Relaxed point defects in PbO2 (Pbcn)

Each is one defect in a periodic cell, named by the atoms that it adds and removes. Nearby atoms may have rearranged, and its site needn't be the most stable one. Unless it was free, the lattice is the bulk crystal's, which may come from another functional.

One interstitial Mg atom (MgO48Pb24), relaxed in r2SCAN with the lattice free:
73
Lattice="5.066 -6.0241 5.5187 5.0538 -6.0241 -5.5075 15.182 0.0019 0.0168" pbc="T T T"
Pb 5.001 -4.98 -4.187
Pb 10.102 -5.022 -4.207
Pb 15.251 -4.949 -4.094
O 9 -6.642 -3.17
O 19.031 -6.643 -3.183
O 3.683 -3.61 -3.199
O 13.851 -3.573 -3.204
O 14.006 -6.576 -3.125
O 8.824 -3.679 -3.007
O 16.512 -8.493 -2.393
O 6.195 -5.539 -2.443
O 11.565 -8.378 -2.334
O 21.588 -8.444 -2.346
O 16.317 -5.41 -2.272
O 11.219 -5.223 -2.249
Pb 12.642 -10.083 -1.382
Pb 17.705 -10.069 -1.355
Pb 22.806 -10.029 -1.369
Pb 10.162 -7.088 -1.374
Pb 15.21 -7.145 -1.363
Pb 20.192 -7.121 -1.381
Pb 7.319 -4.171 -1.356
Pb 12.925 -4.133 -1.392
Pb 17.729 -4.062 -1.377
Mg 10.122 -3.727 -1.37
O 9.051 -5.233 -0.493
O 8.833 -2.395 -0.508
O 13.999 -11.481 -0.438
O 24.121 -11.449 -0.441
O 13.864 -8.499 -0.36
O 8.766 -8.389 -0.41
O 18.819 -8.415 -0.398
O 19.126 -5.394 -0.443
O 3.695 -2.421 -0.415
O 13.874 -2.44 -0.404
O 19.082 -11.375 -0.344
O 14.033 -5.54 -0.344
O 6.27 -6.562 0.343
O 11.434 -3.672 0.268
O 16.53 -9.636 0.445
O 21.607 -9.6 0.407
O 11.28 -6.664 0.449
O 16.369 -6.625 0.426
O 16.559 -3.6 0.407
O 1.157 -0.597 0.383
O 6.268 -0.622 0.407
O 11.298 -0.586 0.442
O 11.537 -9.672 0.459
O 6.409 -3.578 0.458
Pb 7.683 -1.955 1.346
Pb 12.648 -1.988 1.342
Pb 7.574 -7.954 1.372
Pb 12.696 -8.012 1.416
Pb 17.658 -7.982 1.432
Pb 5.027 -4.984 1.379
Pb 15.225 -4.942 1.377
Pb 2.523 -1.934 1.368
Pb 10.169 -5.024 1.464
O 19.078 -6.653 2.345
O 14.044 -6.607 2.337
O 3.716 -3.582 2.331
O 8.791 -3.617 2.334
O 13.776 -3.646 2.309
O 8.958 -6.63 2.353
O 6.23 -5.411 3.144
O 11.466 -8.477 3.167
O 21.607 -8.445 3.165
O 11.331 -5.469 3.222
O 16.4 -5.369 3.155
O 16.501 -8.427 3.294
Pb 10.123 -7.114 4.149
Pb 20.274 -7.068 4.126
Pb 15.193 -6.862 4.149
